Relaxed structures: F-43m CdS(111)A on R-3c Al2O3(0001)

4 cells of CdS(111)A on 3 of Al2O3(0001), with [1-10] along [10-10]; the film is strained by −0.8% and −0.8% in the plane and +0.7% along its normal. The learned potential PET-MAD placed the film on the substrate, for up to three pairs of terminations. DFT then relaxed up to 6 Å on each side of the interface, with the rest of the substrate held and the rest of the film rigid, and the same atoms of each slab alone.

The interface (48 Al, 28 Cd, 72 O and 28 S atoms), relaxed in r2SCAN+rVV10:
176
Lattice="0 8.2256 0 -7.1236 -4.1128 0 0 0 53.76" pbc="T T F"
Al -2.374 -1.37 7.133
Al -4.748 2.742 7.133
Al 0.001 2.742 7.133
O -6.32 -2.845 7.326
O -4.053 -1.332 7.325
O -6.249 0.062 7.326
O -1.5 0.062 7.326
O -3.945 1.268 7.326
O -6.427 2.781 7.325
O -1.678 2.781 7.325
O -3.874 4.175 7.326
O -1.571 5.381 7.326
Al -2.374 1.37 8.209
Al -4.749 5.483 8.209
Al 0 5.483 8.209
Al -4.749 0 8.472
Al 0 0 8.472
Al -2.374 4.112 8.472
O -5.489 -1.463 9.472
O -3.112 0.089 9.473
O -5.646 1.371 9.474
O -0.896 1.371 9.474
O -3.115 2.649 9.472
O -5.486 4.202 9.473
O -0.737 4.202 9.473
O -3.271 5.484 9.474
O -0.74 6.762 9.472
Al -4.749 2.741 10.347
Al 0 2.741 10.347
Al -2.374 6.854 10.347
Al -4.749 -2.742 10.804
Al -2.375 1.371 10.804
Al 0 5.484 10.804
O -6.396 -2.631 11.65
O -3.829 -1.371 11.65
O -6.396 -0.111 11.65
O -1.647 -0.111 11.65
O -4.022 1.482 11.65
O -6.203 2.742 11.65
O -1.454 2.742 11.65
O -4.022 4.001 11.65
O -1.647 5.595 11.65
Al -4.749 0 12.488
Al 0 0 12.488
Al -2.374 4.113 12.488
Al -2.374 -1.371 12.97
Al -4.749 2.742 12.97
Al 0 2.742 12.97
O -5.476 -1.259 13.809
O -3.295 0 13.809
O -5.476 1.26 13.809
O -0.727 1.259 13.809
O -3.102 2.853 13.809
O -5.669 4.113 13.809
O -0.92 4.113 13.809
O -3.102 5.372 13.809
O -0.727 6.966 13.809
Al -4.749 -2.742 14.647
Al -2.374 1.371 14.647
Al 0 5.484 14.647
Al -4.749 0 15.129
Al 0 0 15.129
Al -2.374 4.113 15.129
O -6.203 -2.742 15.967
O -4.022 -1.482 15.967
O -6.396 0.111 15.967
O -1.647 0.111 15.967
O -3.829 1.371 15.967
O -6.396 2.63 15.967
O -1.647 2.631 15.967
O -4.022 4.224 15.967
O -1.454 5.484 15.967
Al -2.374 -1.371 16.805
Al -4.749 2.742 16.805
Al 0 2.742 16.805
Al -4.749 -2.742 17.288
Al -2.374 1.371 17.288
Al 0 5.484 17.288
O -5.669 -1.371 18.126
O -3.102 -0.111 18.126
O -5.476 1.482 18.126
O -0.727 1.482 18.126
O -3.295 2.742 18.126
O -5.476 4.001 18.126
O -0.727 4.001 18.126
O -3.102 5.595 18.126
O -0.92 6.855 18.126
Al -2.373 4.109 18.944
Al -4.749 0.003 18.956
Al -7.121 4.113 18.971
Al -2.379 -1.367 19.443
Al -4.746 2.737 19.448
Al -0.002 2.743 19.446
O -1.646 2.843 20.25
O -6.377 -2.851 20.303
O -4.034 -1.273 20.306
O -6.215 0.009 20.304
O -1.479 -0.005 20.335
O -4.006 1.258 20.306
O -6.396 2.838 20.335
O -3.856 4.127 20.266
O -1.631 5.404 20.279
Al -4.753 5.476 21.238
Al -2.347 1.391 21.281
Al -0.009 5.483 21.267
Al -4.772 -0.013 21.539
Al -2.369 4.124 21.504
Al -0.008 0.021 21.595
O -0.845 1.369 22.431
O -3.026 2.704 22.359
O -0.812 4.251 22.381
O -3.281 5.421 22.383
O -5.506 -1.416 22.526
O -3.223 0.074 22.524
O -5.598 1.333 22.488
O -5.52 4.171 22.488
O -0.733 6.823 22.531
Al -4.629 2.721 22.878
Al -2.429 6.808 22.919
Al -0.089 2.822 22.989
Cd -5.101 5.206 24.534
Cd -4.401 0.204 24.631
Cd -7.106 2.176 24.703
S -6.907 -0.27 25.204
S -4.303 2.623 25.213
S -3.013 6.428 25.242
S -0.263 0.46 25.352
Cd -7.016 -0.109 27.735
Cd -3.623 2.258 27.699
Cd -7.011 -4.005 27.752
Cd -3.274 -1.861 27.84
S -5.678 -2.029 28.638
S -2.298 0.289 28.629
S -5.978 2.069 28.613
S -2.265 4.189 28.592
Cd -5.861 -1.946 31.144
Cd -2.3 0.111 31.144
Cd -5.861 2.167 31.144
Cd -2.3 4.223 31.144
S -4.673 0.111 32.019
S -1.112 2.168 32.019
S -4.673 4.224 32.019
S -1.112 6.28 32.019
Cd -4.674 0.111 34.553
Cd -1.112 2.167 34.553
Cd -4.674 4.223 34.553
Cd -1.112 6.28 34.553
S -7.048 -4.002 35.428
S -3.486 -1.945 35.428
S -7.048 0.111 35.428
S -3.486 2.168 35.428
Cd -7.049 -4.002 37.962
Cd -3.487 -1.946 37.962
Cd -7.049 0.111 37.962
Cd -3.487 2.167 37.962
S -5.861 -1.945 38.837
S -2.299 0.111 38.837
S -5.861 2.168 38.837
S -2.299 4.224 38.837
Cd -5.861 -1.946 41.371
Cd -2.3 0.111 41.371
Cd -5.861 2.167 41.371
Cd -2.3 4.223 41.371
S -1.112 2.165 42.18
S -4.677 4.225 42.177
S -1.111 6.282 42.181
S -4.676 0.111 42.376
Cd -1.039 1.99 44.683
Cd -4.879 4.224 44.682
Cd -1.025 6.436 44.689
Cd -4.699 0.104 44.986
S -3.458 2.241 45.639
S -0.037 4.211 45.661
S -3.452 6.199 45.656
S -7.06 -4.007 45.824
Cd -2.322 4.217 46.652

The strained slab of F-43m CdS(111)A alone (28 Cd and 28 S atoms), relaxed in r2SCAN+rVV10:
56
Lattice="0 8.2256 0 -7.1236 -4.1128 0 0 0 35.84" pbc="T T F"
Cd -4.768 0.255 7.135
Cd -4.771 4.075 7.138
Cd -0.942 6.28 7.136
S -0.054 0.318 7.236
S -3.261 2.167 7.235
S -0.051 4.016 7.225
S -3.491 -1.948 7.273
Cd -7.082 -3.985 9.765
Cd -3.502 -1.957 9.84
Cd -7.084 0.067 9.755
Cd -3.476 2.156 9.762
S -5.883 2.154 10.641
S -5.875 -1.956 10.682
S -2.32 0.1 10.683
S -2.318 4.213 10.682
Cd -5.887 -1.965 13.198
Cd -2.325 0.091 13.198
Cd -5.887 2.148 13.198
Cd -2.325 4.204 13.198
S -4.699 0.092 14.073
S -1.137 2.148 14.073
S -4.699 4.205 14.073
S -1.137 6.261 14.073
Cd -4.7 0.091 16.607
Cd -1.138 2.148 16.607
Cd -4.7 4.204 16.607
Cd -1.138 6.26 16.607
S -7.073 -4.021 17.481
S -3.512 -1.964 17.481
S -7.073 0.092 17.481
S -3.512 2.148 17.481
Cd -7.074 -4.022 20.015
Cd -3.512 -1.965 20.015
Cd -7.074 0.091 20.015
Cd -3.512 2.148 20.015
S -5.886 -1.964 20.89
S -2.324 0.092 20.89
S -5.886 2.148 20.89
S -2.324 4.205 20.89
Cd -5.887 -1.965 23.424
Cd -2.325 0.091 23.424
Cd -5.887 2.148 23.424
Cd -2.325 4.204 23.424
S -1.137 2.146 24.233
S -4.702 4.205 24.23
S -1.137 6.263 24.235
S -4.702 0.092 24.429
Cd -1.064 1.971 26.736
Cd -4.904 4.205 26.735
Cd -1.051 6.416 26.742
Cd -4.725 0.084 27.039
S -3.483 2.222 27.692
S -0.062 4.192 27.715
S -3.477 6.18 27.709
S -7.086 -4.026 27.877
Cd -2.348 4.198 28.705

The interface (48 Al, 28 Cd, 72 O and 28 S atoms), relaxed in r2SCAN+rVV10:
176
Lattice="0 8.2256 0 -7.1236 -4.1128 0 0 0 56" pbc="T T F"
Al -2.374 -1.37 7.533
Al -4.748 2.742 7.533
Al 0.001 2.742 7.533
O -6.32 -2.845 7.726
O -4.053 -1.332 7.725
O -6.249 0.062 7.725
O -1.5 0.062 7.725
O -3.945 1.268 7.726
O -6.427 2.781 7.725
O -1.678 2.781 7.725
O -3.874 4.175 7.725
O -1.571 5.381 7.726
Al -2.374 1.37 8.608
Al -4.749 5.483 8.608
Al 0 5.483 8.608
Al -4.749 0 8.871
Al 0 0 8.871
Al -2.374 4.112 8.871
O -5.489 -1.463 9.871
O -3.112 0.089 9.872
O -5.646 1.371 9.873
O -0.896 1.371 9.873
O -3.115 2.649 9.871
O -5.486 4.202 9.872
O -0.737 4.202 9.872
O -3.271 5.484 9.873
O -0.74 6.762 9.871
Al -4.749 2.741 10.747
Al 0 2.741 10.747
Al -2.374 6.854 10.747
Al -4.749 -2.742 11.204
Al -2.375 1.371 11.204
Al 0 5.484 11.204
O -6.396 -2.631 12.049
O -3.829 -1.371 12.049
O -6.396 -0.111 12.049
O -1.647 -0.111 12.049
O -4.022 1.482 12.049
O -6.203 2.742 12.049
O -1.454 2.742 12.049
O -4.022 4.001 12.049
O -1.647 5.595 12.049
Al -4.749 0 12.887
Al 0 0 12.887
Al -2.374 4.113 12.887
Al -2.374 -1.371 13.37
Al -4.749 2.742 13.37
Al 0 2.742 13.37
O -5.476 -1.259 14.208
O -3.295 0 14.208
O -5.476 1.26 14.208
O -0.727 1.259 14.208
O -3.102 2.853 14.208
O -5.669 4.113 14.208
O -0.92 4.113 14.208
O -3.102 5.372 14.208
O -0.727 6.966 14.208
Al -4.749 -2.742 15.046
Al -2.374 1.371 15.046
Al 0 5.484 15.046
Al -4.749 0 15.529
Al 0 0 15.529
Al -2.374 4.113 15.529
O -6.203 -2.742 16.367
O -4.022 -1.482 16.367
O -6.396 0.111 16.367
O -1.647 0.111 16.367
O -3.829 1.371 16.367
O -6.396 2.63 16.367
O -1.647 2.631 16.367
O -4.022 4.224 16.367
O -1.454 5.484 16.367
Al -2.374 -1.371 17.205
Al -4.749 2.742 17.205
Al 0 2.742 17.205
Al -4.749 -2.742 17.687
Al -2.374 1.371 17.687
Al 0 5.484 17.687
O -5.669 -1.371 18.525
O -3.102 -0.111 18.525
O -5.476 1.482 18.525
O -0.727 1.482 18.525
O -3.295 2.742 18.525
O -5.476 4.001 18.525
O -0.727 4.001 18.525
O -3.102 5.595 18.525
O -0.92 6.855 18.525
Al -7.122 -4.1 19.381
Al -4.761 -0.005 19.382
Al -2.364 4.105 19.381
Al -2.375 -1.371 19.809
Al -4.749 2.742 19.792
Al 0 2.742 19.855
O -6.385 -2.857 20.677
O -3.991 -1.273 20.715
O -6.206 0.012 20.678
O -1.481 -0.02 20.714
O -4.019 1.32 20.745
O -6.346 2.82 20.745
O -1.657 2.845 20.677
O -3.883 4.086 20.745
O -1.652 5.405 20.714
Al -4.776 -2.731 21.732
Al -7.12 1.342 21.731
Al -2.352 1.388 21.731
Al -4.768 -0.01 21.994
Al 0.001 0.02 21.994
Al -2.358 4.102 21.993
Al -4.749 2.742 22.671
O -5.474 -1.416 22.815
Al -2.375 -1.371 22.831
O -0.865 1.335 22.814
O -0.787 4.194 22.814
O -3.184 0.109 22.858
O -5.626 1.301 22.873
O -3.063 2.704 22.874
O -5.559 4.221 22.874
O -3.252 5.414 22.858
O -0.689 6.815 22.858
Al -0.001 2.742 23.288
S -0.014 2.737 25.547
Cd -6.01 -3.313 26.797
Cd -6.025 0.569 26.796
Cd -2.259 2.733 26.794
S -4.767 2.735 27.457
Cd -2.387 -1.367 27.702
S -4.781 -1.371 27.992
S -1.186 0.703 27.997
S -1.202 4.776 27.99
Cd -4.764 2.744 30.201
Cd -4.771 -1.37 30.491
Cd -1.2 0.692 30.495
Cd -1.199 4.793 30.489
S -3.578 0.685 31.287
S -0.016 2.741 31.287
S -3.578 4.798 31.287
S -0.016 6.854 31.287
Cd -3.579 0.684 33.821
Cd -0.017 2.74 33.821
Cd -3.579 4.797 33.821
Cd -0.017 6.853 33.821
S -5.952 -3.428 34.696
S -2.391 -1.372 34.696
S -5.952 0.685 34.696
S -2.391 2.741 34.696
Cd -5.953 -3.429 37.23
Cd -2.391 -1.372 37.23
Cd -5.953 0.684 37.23
Cd -2.391 2.74 37.23
S -4.765 -1.372 38.105
S -1.203 0.685 38.105
S -4.765 2.741 38.105
S -1.203 4.798 38.105
Cd -4.766 -1.372 40.639
Cd -1.204 0.684 40.639
Cd -4.766 2.74 40.639
Cd -1.204 4.797 40.639
S -3.578 0.685 41.514
S -0.016 2.741 41.514
S -3.578 4.798 41.514
S -0.016 6.854 41.514
Cd -3.584 0.663 44.05
Cd -0.03 2.734 44.037
Cd -3.583 4.806 44.05
Cd -0.048 6.849 44.05
S -2.404 -1.377 44.888
S -5.96 0.691 44.923
S -2.416 2.735 44.922
S -5.959 4.781 44.923
Cd -6.191 -3.064 47.413
Cd -2.409 -1.376 47.449
Cd -6.188 0.303 47.412
Cd -1.977 2.738 47.413
S -4.732 -1.382 48.423
S -1.251 0.637 48.428
S -1.248 4.838 48.427

The strained slab of F-43m CdS(111)A alone (28 Cd and 28 S atoms), relaxed in r2SCAN+rVV10:
56
Lattice="0 8.2256 0 -7.1236 -4.1128 0 0 0 38.4" pbc="T T F"
S -0.031 2.744 7.64
Cd -6.082 -3.218 9.129
Cd -6.08 0.483 9.132
Cd -2.17 2.745 9.129
S -4.782 2.745 9.754
Cd -2.401 -1.367 10.148
S -4.795 -1.368 10.342
S -1.206 0.708 10.344
S -1.206 4.783 10.342
Cd -4.792 2.734 12.459
Cd -4.799 -1.379 12.846
Cd -1.226 0.685 12.848
Cd -1.227 4.783 12.846
S -3.604 0.678 13.619
S -0.042 2.735 13.619
S -3.604 4.791 13.619
S -0.042 6.848 13.619
Cd -3.605 0.678 16.153
Cd -0.043 2.734 16.153
Cd -3.605 4.79 16.153
Cd -0.043 6.847 16.153
S -5.979 -3.434 17.028
S -2.417 -1.378 17.028
S -5.979 0.678 17.028
S -2.417 2.735 17.028
Cd -5.979 -3.435 19.562
Cd -2.417 -1.379 19.562
Cd -5.979 0.678 19.562
Cd -2.417 2.734 19.562
S -4.791 -1.378 20.437
S -1.229 0.678 20.437
S -4.791 2.735 20.437
S -1.229 4.791 20.437
Cd -4.792 -1.379 22.971
Cd -1.23 0.678 22.971
Cd -4.792 2.734 22.971
Cd -1.23 4.79 22.971
S -3.604 0.678 23.846
S -0.042 2.735 23.846
S -3.604 4.791 23.846
S -0.042 6.848 23.846
Cd -3.61 0.656 26.382
Cd -0.056 2.728 26.369
Cd -3.609 4.8 26.382
Cd -0.074 6.842 26.383
S -2.43 -1.383 27.22
S -5.985 -3.451 27.255
S -5.986 0.684 27.255
S -2.443 2.729 27.254
Cd -6.217 -3.071 29.745
Cd -6.214 0.297 29.744
Cd -2.003 2.731 29.745
Cd -2.435 -1.382 29.781
S -4.758 -1.389 30.755
S -1.277 0.631 30.76
S -1.274 4.832 30.759
